Relaxed crystal structures

Ba4OF6 (P42/nmc), relaxed in r2SCAN:
{"group": "P4_2/nmc", "origin": 2, "cell": {"a": 8.701, "c": 6.255}, "sites": [["Ba", "8g", 0.25, 0.0037, 0.0441], ["O", "2a", 0.75, 0.25, 0.75], ["F", "4d", 0.25, 0.25, 0.2851], ["F", "8f", 0.5276, 0.4724, 0.25]]}

Ca4OF6 (P42/nmc), relaxed in r2SCAN:
{"group": "P4_2/nmc", "origin": 2, "cell": {"a": 7.617, "c": 5.456}, "sites": [["Ca", "8g", 0.25, 0.0053, 0.049], ["O", "2a", 0.75, 0.25, 0.75], ["F", "4d", 0.25, 0.25, 0.3011], ["F", "8f", 0.5342, 0.4658, 0.25]]}

Ra4OF6 (P42/nmc), relaxed in r2SCAN:
{"group": "P4_2/nmc", "origin": 2, "cell": {"a": 8.979, "c": 6.459}, "sites": [["Ra", "8g", 0.25, 0.0035, 0.0424], ["O", "2a", 0.75, 0.25, 0.75], ["F", "4d", 0.25, 0.25, 0.2823], ["F", "8f", 0.5261, 0.4739, 0.25]]}

Sr4OF6 (P42/nmc), relaxed in r2SCAN:
{"group": "P4_2/nmc", "origin": 2, "cell": {"a": 8.141, "c": 5.827}, "sites": [["Sr", "8g", 0.25, 0.0051, 0.046], ["O", "2a", 0.75, 0.25, 0.75], ["F", "4d", 0.25, 0.25, 0.2927], ["F", "8f", 0.5306, 0.4694, 0.25]]}

Cd4OF6 (P42/nmc), relaxed in r2SCAN:
{"group": "P4_2/nmc", "origin": 2, "cell": {"a": 7.508, "c": 5.411}, "sites": [["Cd", "8g", 0.25, 0.002, 0.053], ["O", "2a", 0.75, 0.25, 0.75], ["F", "4d", 0.25, 0.25, 0.3232], ["F", "8f", 0.5372, 0.4628, 0.25]]}

Yb4OF6 (P42/nmc), relaxed in r2SCAN:
{"group": "P4_2/nmc", "origin": 2, "cell": {"a": 7.756, "c": 5.461}, "sites": [["Yb", "8g", 0.25, -0.0079, 0.0239], ["O", "2a", 0.75, 0.25, 0.75], ["F", "4d", 0.25, 0.25, 0.2579], ["F", "8f", 0.5161, 0.4839, 0.25]]}
